Relaxed surfaces of BeSrF4 (I41/a)

Miller indices refer to the conventional cell with roughly a = 5.1 Å, c = 11.3 Å. A slab's termination, or an adsorbate's site, needn't be the most stable one. Unless it was free, the lattice is the bulk crystal's, which may come from another functional.

A (001) slab (4 Be, 16 F and 4 Sr atoms), relaxed in r2SCAN:
24
Lattice="4.9795 0 0 0 4.9795 0 0 0 25.9937" pbc="T T F"
F 0.647 0.111 7.731
F 4.333 2.379 7.731
Be 0 1.245 8.546
Sr 2.49 3.735 8.565
F 3.796 0.65 9.413
F 1.184 1.84 9.413
F 3.777 3.199 10.666
F 1.202 4.27 10.666
Sr 2.49 1.245 11.518
Be 0 3.735 11.509
F 0.524 2.54 12.362
F 4.456 4.93 12.362
F 3.014 2.54 13.631
F 1.966 4.93 13.631
Sr 0 1.245 14.475
Be 2.49 3.735 14.485
F 1.288 3.199 15.327
F 3.692 4.27 15.327
F 1.306 0.65 16.58
F 3.673 1.84 16.58
Be 2.49 1.245 17.448
Sr 0 3.735 17.428
F 3.136 0.111 18.263
F 1.843 2.379 18.263

A (103) slab (8 Be, 32 F and 8 Sr atoms), relaxed in r2SCAN:
48
Lattice="4.9795 0 0 -2.4897 9.5359 0 0 0 27.6967" pbc="T T F"
F 3.422 2.218 7.992
F -0.834 6.46 8.001
F 0.005 9.345 7.965
Be 3.169 0.926 8.668
Sr 3.678 4.411 8.827
F 1.017 3.472 9.044
F 4.366 0.415 9.527
Sr -1.391 8.144 9.45
F 2.037 1.24 9.999
F 2.206 6.144 10.015
Be 1.386 2.702 10.297
F -0.156 5.528 10.834
F 2.632 3.422 10.908
F 0.718 7.879 10.996
Be 1.129 6.372 11.086
F 0.229 2.596 11.307
Sr 3.729 0.653 11.921
F -1.67 8.798 11.948
F 1.712 5.961 12.484
Sr 3.773 4.436 12.774
F 2.514 2.359 13.414
Be -1.261 8.322 13.381
F -0.798 6.836 13.482
F -0.056 9.197 13.816
F 0.056 1.645 13.881
F 0.798 4.006 14.214
Be 1.261 2.519 14.316
F 2.466 8.483 14.283
Sr 1.207 6.405 14.923
F 3.267 4.881 15.213
F 1.67 2.043 15.748
Sr 3.74 0.653 15.775
F -0.229 8.246 16.39
Be -1.129 4.47 16.611
F -0.718 2.963 16.701
F 2.347 7.42 16.789
F 0.156 5.314 16.862
Be -1.386 8.14 17.399
F 0.453 0.066 17.697
F 2.774 4.698 17.681
F 3.103 0.891 18.17
Sr 1.391 2.698 18.246
F -1.017 7.37 18.653
Sr 1.301 6.431 18.87
Be 4.301 0.38 19.029
F -0.005 1.497 19.732
F 0.834 4.382 19.695
F 1.558 8.624 19.705

A (105) slab (10 Be, 40 F and 10 Sr atoms), relaxed in r2SCAN:
60
Lattice="4.9795 0 0 -2.4897 13.7882 0 0 0 25.9956" pbc="T T F"
F -0.894 9.578 7.635
F 0.988 6.601 7.724
Sr 3.577 7.446 8.084
F -0.051 12.511 8.181
F 1.997 4.377 8.492
F 3.342 1.076 8.754
Be 1.232 5.615 8.918
Be 0.606 13.451 9.131
F 2.083 9.021 9.407
Sr -1.445 11.017 9.38
F -0.175 5.361 9.58
F 1.812 12.761 9.846
Sr 3.58 3.12 9.886
F 2.203 6.395 9.862
F 0.88 2.055 9.994
F -0.236 8.163 10.169
F -0.525 13.464 10.466
Be 1.062 8.956 10.556
F 0.626 10.441 10.805
Be 1.323 1.069 11.05
F 2.612 1.671 11.715
F 2.418 4.435 11.721
Sr 3.697 6.572 11.766
F 1.711 8.316 11.815
F -1.707 11.09 12.016
F 0.199 0.738 12.052
F -0.04 3.752 12.147
Sr 1.149 12.476 12.234
Be 1.24 4.418 12.723
F 0.854 5.925 12.963
F -0.854 8.767 13.032
Be -1.24 10.274 13.273
Sr 3.83 2.216 13.762
F 0.04 10.94 13.849
F 2.291 0.165 13.943
F 1.707 3.601 13.98
F 3.268 6.376 14.18
Sr 1.282 8.119 14.23
F 2.562 10.256 14.274
F 2.368 13.021 14.281
Be -1.323 13.622 14.946
F -0.626 4.251 15.191
Be 3.917 5.735 15.44
F 0.525 1.227 15.53
F 0.236 6.528 15.827
F -0.88 12.636 16.001
F 3.167 1.93 16.15
F 2.776 8.296 16.133
Sr 1.399 11.572 16.11
F 0.175 9.33 16.415
Sr 1.445 3.674 16.615
F 2.896 5.67 16.589
Be 4.374 1.24 16.864
Be -1.232 9.076 17.077
F 1.638 13.615 17.241
F 2.982 10.314 17.504
F 0.051 2.18 17.815
Sr 1.402 7.246 17.912
F -0.988 8.09 18.271
F 0.894 5.113 18.361
